Relaxed structures from a DFT study of a neutral In atom on Si's site in clean Si(001)-2×1, strained by −1.5% in its plane

They can include metastable forms and reference structures, such as a clean host or a free molecule. Learned potentials proposed many of the starting structures, and made any amorphous part.

A slab (H32InSi223, net moment 1 μB), relaxed in r2SCAN+rVV10 with the first 64 atoms held:
256
Lattice="15.1441 0 0 0 15.1441 0 0 0 32.5" pbc="T T F"
H 1.122 1.893 6
H 2.664 1.893 6
H 4.908 1.893 6
H 6.45 1.893 6
H 8.694 1.893 6
H 10.236 1.893 6
H 12.48 1.893 6
H 14.022 1.893 6
H 1.122 5.679 6
H 2.664 5.679 6
H 4.908 5.679 6
H 6.45 5.679 6
H 8.694 5.679 6
H 10.236 5.679 6
H 12.48 5.679 6
H 14.022 5.679 6
H 1.122 9.465 6
H 2.664 9.465 6
H 4.908 9.465 6
H 6.45 9.465 6
H 8.694 9.465 6
H 10.236 9.465 6
H 12.48 9.465 6
H 14.022 9.465 6
H 1.122 13.251 6
H 2.664 13.251 6
H 4.908 13.251 6
H 6.45 13.251 6
H 8.694 13.251 6
H 10.236 13.251 6
H 12.48 13.251 6
H 14.022 13.251 6
Si 0 1.893 6.98
Si 3.786 1.893 6.98
Si 7.572 1.893 6.98
Si 11.358 1.893 6.98
Si 0 5.679 6.98
Si 3.786 5.679 6.98
Si 7.572 5.679 6.98
Si 11.358 5.679 6.98
Si 0 9.465 6.98
Si 3.786 9.465 6.98
Si 7.572 9.465 6.98
Si 11.358 9.465 6.98
Si 0 13.251 6.98
Si 3.786 13.251 6.98
Si 7.572 13.251 6.98
Si 11.358 13.251 6.98
Si 0 0 8.354
Si 3.786 0 8.354
Si 7.572 0 8.354
Si 11.358 0 8.354
Si 0 3.786 8.354
Si 3.786 3.786 8.354
Si 7.572 3.786 8.354
Si 11.358 3.786 8.354
Si 0 7.572 8.354
Si 3.786 7.572 8.354
Si 7.572 7.572 8.354
Si 11.358 7.572 8.354
Si 0 11.358 8.354
Si 3.786 11.358 8.354
Si 7.572 11.358 8.354
Si 11.358 11.358 8.354
Si 1.893 0.003 9.726
Si 5.679 0.005 9.735
Si 13.251 -0.001 9.733
Si 1.894 3.791 9.728
Si 5.671 3.779 9.72
Si 9.478 3.763 9.705
Si 13.251 3.787 9.735
Si 1.893 7.574 9.728
Si 5.679 7.576 9.73
Si 9.465 7.567 9.724
Si 13.25 7.571 9.736
Si 1.893 11.36 9.727
Si 5.667 11.381 9.713
Si 9.473 11.364 9.714
Si 13.25 11.355 9.736
Si 9.465 15.138 9.727
Si 1.895 1.896 11.099
Si 5.683 1.898 11.118
Si 9.468 1.887 11.104
Si 13.254 1.893 11.113
Si 9.495 5.646 11.063
Si 1.902 5.683 11.105
Si 5.673 5.667 11.091
Si 13.254 5.679 11.118
Si 1.887 9.468 11.102
Si 5.648 9.497 11.077
Si 9.47 9.474 11.082
Si 13.241 9.462 11.12
Si 9.464 13.246 11.106
Si 13.25 13.25 11.113
Si 1.891 13.254 11.099
Si 5.678 13.257 11.118
Si 7.602 5.565 12.372
Si 7.552 9.584 12.375
Si 0.011 1.895 12.484
Si 3.78 1.9 12.485
Si 7.585 1.881 12.489
Si 11.355 1.89 12.485
Si 0.014 5.682 12.487
Si 3.79 5.69 12.49
Si 11.352 5.677 12.489
Si 0.001 9.465 12.487
Si 3.772 9.473 12.487
Si 11.337 9.457 12.494
Si 11.351 13.248 12.486
Si 0.007 13.252 12.484
Si 3.775 13.258 12.485
Si 7.578 13.263 12.49
Si 0.019 0.002 13.861
Si 3.778 0.007 13.863
Si 7.592 0 13.873
Si 0.015 3.788 13.862
Si 3.774 3.794 13.862
Si 7.592 3.775 13.861
Si 11.349 3.783 13.863
Si 0.019 7.574 13.864
Si 3.753 7.584 13.872
In 7.607 7.568 13.893
Si 11.371 7.565 13.879
Si 0.006 11.359 13.862
Si 3.764 11.366 13.863
Si 7.574 11.37 13.866
Si 11.339 11.355 13.863
Si 11.352 15.142 13.862
Si 5.683 0.01 15.216
Si 13.259 0 15.214
Si 5.681 3.807 15.208
Si 13.253 3.786 15.215
Si 13.273 7.57 15.217
Si 5.666 11.362 15.216
Si 13.244 11.357 15.214
Si 1.899 0.005 15.266
Si 1.894 3.792 15.266
Si 9.471 3.79 15.268
Si 1.883 7.58 15.27
Si 5.553 7.607 15.328
Si 9.459 11.342 15.266
Si 1.884 11.364 15.268
Si 9.476 15.14 15.27
Si 9.608 7.55 15.401
Si 5.684 1.91 16.577
Si 13.257 1.893 16.581
Si 5.668 5.68 16.609
Si 13.259 5.677 16.585
Si 5.639 9.501 16.633
Si 13.248 9.466 16.583
Si 5.677 13.258 16.581
Si 13.252 13.251 16.58
Si 1.897 1.899 16.654
Si 9.473 1.894 16.655
Si 9.515 5.647 16.712
Si 1.903 5.683 16.656
Si 1.891 9.474 16.66
Si 9.492 9.476 16.696
Si 9.468 13.241 16.652
Si 1.892 13.257 16.654
Si 3.828 1.903 17.994
Si 7.539 1.899 17.99
Si 11.405 1.892 17.998
Si 15.111 1.896 17.995
Si 11.433 5.647 18.04
Si 3.819 5.67 18.021
Si 7.544 5.685 17.997
Si 15.115 5.681 17.996
Si 3.798 9.502 18.038
Si 7.533 9.468 17.999
Si 11.414 9.485 18.028
Si 15.104 9.471 17.997
Si 11.399 13.247 17.996
Si 3.822 13.258 17.997
Si 7.536 13.253 17.991
Si 15.106 13.256 17.994
Si 3.821 0.009 19.368
Si 7.493 0.004 19.367
Si 15.063 0.004 19.372
Si 3.866 3.78 19.391
Si 7.546 3.79 19.37
Si 11.469 3.763 19.405
Si 15.117 3.787 19.374
Si 3.82 7.58 19.376
Si 7.493 7.576 19.375
Si 11.402 7.57 19.377
Si 15.065 7.576 19.371
Si 3.854 11.387 19.403
Si 7.54 11.362 19.371
Si 11.458 11.373 19.397
Si 15.11 11.365 19.373
Si 11.397 15.142 19.37
Si 1.867 0.007 20.63
Si 9.44 0.002 20.626
Si 1.919 3.785 20.644
Si 9.501 3.785 20.632
Si 1.865 7.578 20.634
Si 9.443 7.573 20.629
Si 9.496 11.363 20.632
Si 1.909 11.378 20.65
Si 5.651 0.005 20.854
Si 13.225 0.001 20.861
Si 5.719 3.788 20.86
Si 13.305 3.776 20.882
Si 5.651 7.577 20.86
Si 13.228 7.574 20.865
Si 5.714 11.368 20.862
Si 13.296 11.37 20.877
Si 1.891 1.892 21.993
Si 9.469 1.892 21.982
Si 1.895 5.685 21.986
Si 9.472 5.68 21.982
Si 1.893 9.473 21.985
Si 9.469 9.467 21.98
Si 1.885 13.269 21.998
Si 9.466 13.256 21.983
Si 5.686 1.895 22.273
Si 13.265 1.885 22.291
Si 5.685 5.683 22.273
Si 13.261 5.681 22.28
Si 5.683 9.471 22.273
Si 13.259 9.467 22.28
Si 5.684 13.259 22.275
Si 13.261 13.262 22.289
Si 7.68 1.783 23.537
Si 3.691 2.008 23.537
Si 11.26 2.005 23.537
Si 3.69 5.571 23.537
Si 11.262 5.569 23.538
Si 0.109 5.795 23.547
Si 7.68 5.796 23.537
Si 0.108 9.356 23.546
Si 7.679 9.357 23.534
Si 3.688 9.583 23.534
Si 11.259 9.579 23.535
Si 3.689 13.147 23.539
Si 11.258 13.144 23.538
Si 7.678 13.372 23.54
Si 0.111 1.775 23.559
Si 0.105 13.377 23.562
Si 2.803 0.006 24.289
Si 10.367 0.003 24.283
Si 0.997 3.788 24.286
Si 8.569 3.79 24.277
Si 2.803 7.577 24.281
Si 10.368 7.574 24.278
Si 0.996 11.364 24.286
Si 8.566 11.364 24.277
Si 8.157 0.006 25.04
Si 3.211 3.79 25.032
Si 10.78 3.787 25.033
Si 0.594 7.576 25.042
Si 8.156 7.577 25.034
Si 3.21 11.363 25.032
Si 10.777 11.361 25.031
Si 0.597 0.006 25.065

A slab (H32InSi223, net moment 1 μB), relaxed in r2SCAN+rVV10 with the first 64 atoms held:
256
Lattice="15.1441 0 0 0 15.1441 0 0 0 32.5" pbc="T T F"
H 1.122 1.893 6
H 2.664 1.893 6
H 4.908 1.893 6
H 6.45 1.893 6
H 8.694 1.893 6
H 10.236 1.893 6
H 12.48 1.893 6
H 14.022 1.893 6
H 1.122 5.679 6
H 2.664 5.679 6
H 4.908 5.679 6
H 6.45 5.679 6
H 8.694 5.679 6
H 10.236 5.679 6
H 12.48 5.679 6
H 14.022 5.679 6
H 1.122 9.465 6
H 2.664 9.465 6
H 4.908 9.465 6
H 6.45 9.465 6
H 8.694 9.465 6
H 10.236 9.465 6
H 12.48 9.465 6
H 14.022 9.465 6
H 1.122 13.251 6
H 2.664 13.251 6
H 4.908 13.251 6
H 6.45 13.251 6
H 8.694 13.251 6
H 10.236 13.251 6
H 12.48 13.251 6
H 14.022 13.251 6
Si 0 1.893 6.98
Si 3.786 1.893 6.98
Si 7.572 1.893 6.98
Si 11.358 1.893 6.98
Si 0 5.679 6.98
Si 3.786 5.679 6.98
Si 7.572 5.679 6.98
Si 11.358 5.679 6.98
Si 0 9.465 6.98
Si 3.786 9.465 6.98
Si 7.572 9.465 6.98
Si 11.358 9.465 6.98
Si 0 13.251 6.98
Si 3.786 13.251 6.98
Si 7.572 13.251 6.98
Si 11.358 13.251 6.98
Si 0 0 8.354
Si 3.786 0 8.354
Si 7.572 0 8.354
Si 11.358 0 8.354
Si 0 3.786 8.354
Si 3.786 3.786 8.354
Si 7.572 3.786 8.354
Si 11.358 3.786 8.354
Si 0 7.572 8.354
Si 3.786 7.572 8.354
Si 7.572 7.572 8.354
Si 11.358 7.572 8.354
Si 0 11.358 8.354
Si 3.786 11.358 8.354
Si 7.572 11.358 8.354
Si 11.358 11.358 8.354
Si 1.893 0 9.724
Si 5.679 0 9.729
Si 9.466 -0.001 9.723
Si 13.251 0.002 9.728
Si 1.893 3.786 9.723
Si 5.679 3.787 9.729
Si 9.465 3.786 9.723
Si 13.251 3.786 9.729
Si 1.893 7.572 9.723
Si 5.679 7.571 9.729
Si 9.465 7.572 9.723
Si 13.251 7.572 9.729
Si 1.893 11.359 9.724
Si 5.679 11.358 9.729
Si 9.465 11.358 9.723
Si 13.251 11.356 9.728
Si 1.894 1.894 11.095
Si 5.68 1.893 11.104
Si 9.465 1.893 11.093
Si 13.25 1.894 11.106
Si 1.893 5.679 11.095
Si 5.68 5.679 11.106
Si 9.465 5.679 11.094
Si 13.25 5.679 11.106
Si 1.893 9.465 11.094
Si 5.679 9.464 11.104
Si 9.465 9.465 11.093
Si 13.251 9.464 11.106
Si 1.892 13.252 11.097
Si 5.68 13.251 11.104
Si 9.466 13.251 11.095
Si 13.251 13.251 11.099
Si 0.006 1.893 12.473
Si 3.782 1.895 12.473
Si 7.579 1.894 12.472
Si 11.35 1.895 12.474
Si 0.005 5.678 12.474
Si 3.78 5.68 12.474
Si 7.579 5.679 12.474
Si 11.35 5.68 12.474
Si 0.007 9.462 12.475
Si 3.78 9.464 12.472
Si 7.579 9.463 12.472
Si 11.35 9.464 12.473
Si 0.001 13.251 12.471
Si 3.781 13.252 12.474
Si 7.578 13.251 12.474
Si 11.356 13.252 12.471
Si 0.002 -0.001 13.845
Si 3.773 0.002 13.847
Si 7.578 0.002 13.847
Si 11.345 0 13.845
Si 0.013 3.786 13.849
Si 3.782 3.787 13.849
Si 7.587 3.785 13.848
Si 3.772 7.573 13.848
Si 7.58 7.572 13.849
Si 11.341 7.572 13.85
Si 0.012 11.358 13.845
Si 3.782 11.357 13.846
Si 7.587 11.356 13.846
Si 11.355 11.359 13.844
Si 11.348 3.788 13.851
Si 0.008 7.569 13.85
Si 5.677 0.007 15.202
Si 9.462 -0.001 15.239
Si 13.243 0.011 15.204
Si 1.898 3.784 15.241
Si 5.688 3.788 15.204
Si 9.467 3.788 15.249
Si 13.252 3.787 15.203
Si 1.89 7.567 15.246
Si 5.676 7.572 15.201
Si 9.459 7.572 15.248
Si 13.245 7.57 15.201
Si 13.256 11.349 15.202
Si 1.897 11.358 15.236
Si 5.685 11.354 15.201
Si 9.474 11.364 15.237
Si 1.885 15.137 15.235
Si 1.883 1.884 16.612
Si 5.678 1.897 16.574
Si 9.466 1.888 16.624
Si 13.242 1.903 16.581
Si 1.902 5.672 16.63
Si 5.682 5.682 16.57
Si 9.455 5.68 16.638
Si 13.248 5.68 16.569
Si 1.891 9.469 16.618
Si 5.681 9.462 16.57
Si 9.476 9.475 16.619
Si 13.257 9.455 16.577
Si 1.903 13.248 16.622
Si 5.681 13.252 16.56
Si 9.456 13.253 16.626
Si 13.251 13.252 16.551
Si 15.114 13.245 17.949
Si 3.798 1.884 17.956
Si 7.551 1.899 17.971
Si 11.375 1.907 17.99
Si 15.114 1.904 17.973
Si 3.825 5.666 17.978
Si 7.535 5.688 17.99
Si 11.383 5.676 17.975
Si 15.116 5.673 17.964
Si 3.808 9.457 17.963
Si 7.558 9.477 17.96
Si 11.391 9.454 17.978
Si 15.123 9.45 17.98
Si 3.829 13.248 17.973
Si 7.532 13.256 17.978
Si 11.389 13.256 17.952
Si 3.86 0 19.344
Si 3.802 3.76 19.338
Si 3.86 7.569 19.336
Si 7.554 7.606 19.347
Si 3.829 11.349 19.339
Si 11.398 11.367 19.325
Si 15.084 11.36 19.331
Si 11.423 15.138 19.339
Si 15.118 15.136 19.315
Si 7.522 0.006 19.354
Si 7.486 3.783 19.352
Si 11.357 3.805 19.378
Si 15.075 3.797 19.357
Si 0.005 7.548 19.355
Si 11.429 7.56 19.363
Si 7.489 11.362 19.353
Si 9.479 0.027 20.612
Si 1.869 3.802 20.638
Si 1.882 11.346 20.601
Si 9.45 11.381 20.594
Si 1.91 15.128 20.597
Si 9.402 3.851 20.662
Si 1.946 7.516 20.651
Si 9.492 7.562 20.652
Si 5.692 0.007 20.846
Si 5.633 3.703 20.781
Si 13.218 3.788 20.819
Si 13.3 7.548 20.806
Si 5.708 7.634 20.767
Si 5.648 11.359 20.846
Si 13.232 11.367 20.794
Si 13.287 15.137 20.785
Si 1.874 1.878 21.933
Si 1.907 9.447 21.939
Si 9.448 1.921 21.96
Si 9.5 9.509 21.954
Si 1.894 13.238 21.956
Si 9.477 13.26 21.96
Si 1.893 5.65 22.08
Si 9.456 5.721 22.102
Si 13.254 1.871 22.193
Si 13.264 5.671 22.246
Si 5.638 9.455 22.227
Si 13.296 9.463 22.171
Si 5.626 13.257 22.226
Si 13.286 13.258 22.209
Si 5.656 1.889 22.26
In 5.667 5.673 22.39
Si 7.667 9.353 23.44
Si 11.273 1.81 23.453
Si 3.628 1.868 23.496
Si 0.076 1.961 23.474
Si 7.671 1.983 23.532
Si 11.346 9.333 23.461
Si 3.655 9.369 23.532
Si 0.11 9.541 23.455
Si 0.105 13.103 23.511
Si 7.62 13.171 23.47
Si 3.667 13.415 23.535
Si 11.309 13.417 23.481
Si 0.049 5.512 23.561
Si 11.326 5.814 23.55
Si 7.756 5.455 23.816
Si 3.569 5.855 23.795
Si 2.776 11.397 24.233
Si 10.599 11.362 24.217
Si 0.981 15.117 24.241
Si 8.591 15.128 24.232
Si 2.658 3.833 24.349
Si 10.456 3.798 24.304
Si 8.712 7.446 24.345
Si 0.909 7.539 24.3
Si 8.314 11.266 24.614
Si 10.801 0.039 24.973
Si 3.184 0.07 25.006
Si 0.434 3.699 25.042
Si 10.936 7.619 25.038
Si 0.565 11.309 24.99
Si 8.307 3.626 25.164
Si 3.058 7.699 25.154

A slab (H32InSi223, net moment 1 μB), relaxed in r2SCAN+rVV10 with the first 64 atoms held:
256
Lattice="15.1441 0 0 0 15.1441 0 0 0 32.5" pbc="T T F"
H 1.122 1.893 6
H 2.664 1.893 6
H 4.908 1.893 6
H 6.45 1.893 6
H 8.694 1.893 6
H 10.236 1.893 6
H 12.48 1.893 6
H 14.022 1.893 6
H 1.122 5.679 6
H 2.664 5.679 6
H 4.908 5.679 6
H 6.45 5.679 6
H 8.694 5.679 6
H 10.236 5.679 6
H 12.48 5.679 6
H 14.022 5.679 6
H 1.122 9.465 6
H 2.664 9.465 6
H 4.908 9.465 6
H 6.45 9.465 6
H 8.694 9.465 6
H 10.236 9.465 6
H 12.48 9.465 6
H 14.022 9.465 6
H 1.122 13.251 6
H 2.664 13.251 6
H 4.908 13.251 6
H 6.45 13.251 6
H 8.694 13.251 6
H 10.236 13.251 6
H 12.48 13.251 6
H 14.022 13.251 6
Si 0 1.893 6.98
Si 3.786 1.893 6.98
Si 7.572 1.893 6.98
Si 11.358 1.893 6.98
Si 0 5.679 6.98
Si 3.786 5.679 6.98
Si 7.572 5.679 6.98
Si 11.358 5.679 6.98
Si 0 9.465 6.98
Si 3.786 9.465 6.98
Si 7.572 9.465 6.98
Si 11.358 9.465 6.98
Si 0 13.251 6.98
Si 3.786 13.251 6.98
Si 7.572 13.251 6.98
Si 11.358 13.251 6.98
Si 0 0 8.354
Si 3.786 0 8.354
Si 7.572 0 8.354
Si 11.358 0 8.354
Si 0 3.786 8.354
Si 3.786 3.786 8.354
Si 7.572 3.786 8.354
Si 11.358 3.786 8.354
Si 0 7.572 8.354
Si 3.786 7.572 8.354
Si 7.572 7.572 8.354
Si 11.358 7.572 8.354
Si 0 11.358 8.354
Si 3.786 11.358 8.354
Si 7.572 11.358 8.354
Si 11.358 11.358 8.354
Si 1.894 0 9.723
Si 5.679 0 9.729
Si 9.465 0 9.723
Si 13.252 0 9.723
Si 1.893 3.786 9.723
Si 5.679 3.785 9.73
Si 9.465 3.785 9.723
Si 13.251 3.785 9.73
Si 1.893 7.572 9.723
Si 5.679 7.572 9.73
Si 9.465 7.572 9.723
Si 13.251 7.572 9.729
Si 1.893 11.359 9.723
Si 5.679 11.359 9.73
Si 9.465 11.359 9.723
Si 13.251 11.359 9.73
Si 1.894 1.892 11.094
Si 5.679 1.891 11.106
Si 9.464 1.891 11.095
Si 13.252 1.887 11.101
Si 1.893 5.679 11.094
Si 5.679 5.679 11.106
Si 9.465 5.678 11.093
Si 13.251 5.679 11.105
Si 1.892 9.466 11.093
Si 5.679 9.465 11.106
Si 9.465 9.465 11.093
Si 13.251 9.465 11.105
Si 1.893 13.253 11.095
Si 5.678 13.253 11.107
Si 9.464 13.252 11.095
Si 13.25 13.257 11.101
Si 0.006 1.887 12.471
Si 3.78 1.892 12.475
Si 7.578 1.89 12.476
Si 11.354 1.884 12.469
Si 0.007 5.678 12.474
Si 3.779 5.679 12.474
Si 7.58 5.677 12.474
Si 11.352 5.677 12.472
Si 0.006 9.466 12.473
Si 3.778 9.466 12.473
Si 7.579 9.464 12.474
Si 11.351 9.465 12.473
Si 0.003 13.259 12.47
Si 3.779 13.254 12.476
Si 7.578 13.252 12.476
Si 11.353 13.257 12.471
Si 0.011 3.779 13.841
Si 3.779 3.786 13.849
Si 7.588 3.783 13.849
Si 11.359 3.776 13.837
Si 0.007 7.572 13.848
Si 3.769 7.573 13.848
Si 7.582 7.571 13.848
Si 11.343 7.571 13.846
Si 0.006 11.366 13.838
Si 3.776 11.36 13.847
Si 7.586 11.358 13.848
Si 11.355 11.364 13.839
Si 0.009 0.001 13.856
Si 3.77 0.002 13.856
Si 7.578 -0.001 13.856
Si 11.338 -0.001 13.856
Si 5.673 0.001 15.21
Si 13.244 0 15.204
Si 1.891 3.778 15.236
Si 5.684 3.787 15.201
Si 9.482 3.768 15.23
Si 13.257 3.784 15.199
Si 1.887 7.573 15.247
Si 5.675 7.572 15.196
Si 9.463 7.568 15.245
Si 13.246 7.571 15.2
Si 1.885 11.373 15.23
Si 5.682 11.356 15.2
Si 9.478 11.366 15.233
Si 13.254 11.356 15.199
Si 1.891 0.004 15.26
Si 9.455 15.141 15.26
Si 1.898 1.9 16.643
Si 5.678 1.899 16.576
Si 9.457 1.894 16.642
Si 13.248 1.895 16.568
Si 1.885 5.667 16.617
Si 5.681 5.683 16.566
Si 9.485 5.655 16.606
Si 13.255 5.678 16.565
Si 1.873 9.487 16.607
Si 5.677 9.463 16.566
Si 9.476 9.478 16.611
Si 13.246 9.462 16.568
Si 1.895 13.25 16.639
Si 5.675 13.246 16.571
Si 9.455 13.243 16.641
Si 13.248 13.248 16.565
Si 7.568 5.657 17.936
Si 3.791 9.481 17.94
Si 7.559 9.467 17.946
Si 3.827 1.905 17.994
Si 7.53 1.898 17.995
Si 11.389 1.892 17.978
Si 15.108 1.902 17.975
Si 3.807 5.676 17.955
Si 11.397 5.677 17.972
Si 15.113 5.684 17.976
Si 11.388 9.453 17.979
Si 15.105 9.463 17.975
Si 3.824 13.247 17.989
Si 7.524 13.235 17.99
Si 11.389 13.243 17.973
Si 15.107 13.247 17.973
Si 15.112 0.002 19.337
Si 3.77 7.591 19.275
Si 7.649 7.557 19.261
Si 11.383 11.349 19.349
Si 11.427 15.137 19.344
Si 3.865 0.002 19.364
Si 3.825 3.808 19.371
Si 7.488 3.802 19.37
Si 11.387 3.789 19.351
Si 15.067 3.794 19.354
Si 11.453 7.561 19.363
Si 15.103 7.574 19.36
Si 3.815 11.345 19.362
Si 7.483 11.334 19.365
Si 15.061 11.355 19.35
Si 7.527 15.136 19.36
Si 1.913 0.004 20.612
Si 1.867 3.797 20.621
Si 9.437 3.793 20.622
Si 1.903 7.578 20.617
Si 9.514 7.552 20.614
Si 9.432 11.345 20.618
Si 1.86 11.354 20.618
Si 9.483 15.134 20.614
Si 13.22 3.788 20.83
Si 13.285 7.568 20.834
Si 13.215 11.353 20.829
Si 13.279 15.142 20.81
Si 5.651 3.796 20.872
In 5.73 7.551 20.892
Si 5.641 11.336 20.861
Si 5.703 15.137 20.857
Si 1.888 1.898 21.962
Si 9.462 1.889 21.953
Si 1.913 5.685 21.982
Si 9.448 5.671 22.003
Si 1.898 9.468 21.981
Si 9.445 9.451 21.966
Si 9.46 13.24 21.97
Si 1.883 13.253 21.959
Si 13.25 1.883 22.223
Si 13.253 5.678 22.249
Si 13.249 9.46 22.242
Si 13.248 13.257 22.226
Si 5.677 1.888 22.282
Si 5.669 13.24 22.279
Si 5.693 5.545 22.482
Si 5.656 9.597 22.466
Si 3.664 1.789 23.532
Si 11.264 1.782 23.484
Si 0.084 1.997 23.502
Si 7.692 1.979 23.526
Si 0.099 5.562 23.517
Si 11.269 5.797 23.531
Si 11.254 9.359 23.502
Si 0.089 9.579 23.521
Si 0.082 13.144 23.504
Si 7.673 13.093 23.54
Si 3.657 13.346 23.528
Si 11.27 13.378 23.503
Si 7.714 5.472 23.646
Si 3.655 5.752 23.609
Si 3.638 9.383 23.612
Si 7.704 9.553 23.583
Si 8.584 15.105 24.239
Si 2.716 3.759 24.327
Si 10.413 3.778 24.284
Si 8.579 7.521 24.315
Si 0.962 7.57 24.288
Si 2.701 11.379 24.322
Si 10.412 11.374 24.27
Si 0.981 15.143 24.255
Si 10.79 0.009 24.997
Si 0.496 3.765 25.025
Si 10.801 7.583 25.016
Si 0.484 11.375 25.031
Si 3.188 15.139 25.019
Si 8.237 3.69 25.107
Si 3.16 7.566 25.071
Si 8.22 11.347 25.059
